Relaxed structures: Fm-3m PbS(100) on Fm-3m NaBr(100)

1 cell of PbS(100) on 1 of NaBr(100), with [01-1] along [011]; the film is strained by −0.9% and −0.9% in the plane and +0.5% along its normal. The learned potential PET-MAD placed the film on the substrate, for up to three pairs of terminations. DFT then relaxed up to 6 Å on each side of the interface, with the rest of the substrate held and the rest of the film rigid, and the same atoms of each slab alone.

The interface (7 Br, 7 Na, 8 Pb and 8 S atoms), relaxed in r2SCAN+rVV10:
30
Lattice="4.165 0 0 0 4.165 0 0 0 56" pbc="T T F"
Br 2.084 2.077 7.173
Na 0.003 4.162 7.303
Na 2.091 2.085 10.164
Br 0 4.162 10.202
Na 0 0 13.134
Br 2.083 2.083 13.134
Br 0 0 16.079
Na 2.083 2.083 16.079
Na 0 0 19.024
Br 2.083 2.083 19.024
Na 2.078 2.077 21.938
Br 4.16 4.159 21.993
Br 2.072 2.072 24.865
Na 4.154 4.155 25.011
Pb 2.066 2.069 28.044
S 4.149 4.151 27.965
S 2.067 2.067 30.914
Pb 4.149 4.149 30.89
Pb 2.064 2.067 33.915
S 4.146 4.15 33.915
S 2.064 2.067 36.901
Pb 4.146 4.15 36.901
Pb 2.064 2.067 39.888
S 4.146 4.15 39.888
S 2.064 2.067 42.875
Pb 4.146 4.15 42.875
Pb 2.066 2.068 45.983
S 4.151 4.149 46.034
S 2.068 2.069 48.766
Pb 4.149 4.145 48.823

The strained slab of Fm-3m PbS(100) alone (8 Pb and 8 S atoms), relaxed in r2SCAN+rVV10:
16
Lattice="4.165 0 0 0 4.165 0 0 0 34.56" pbc="T T F"
Pb 2.054 2.053 6.851
S 4.138 4.143 6.908
S 2.056 2.059 9.64
Pb 4.136 4.142 9.689
Pb 2.051 2.059 12.801
S 4.133 4.141 12.801
S 2.051 2.059 15.787
Pb 4.133 4.141 15.787
Pb 2.051 2.059 18.774
S 4.133 4.141 18.774
S 2.051 2.059 21.761
Pb 4.133 4.141 21.761
Pb 2.053 2.059 24.869
S 4.138 4.141 24.92
S 2.055 2.061 27.652
Pb 4.136 4.137 27.709
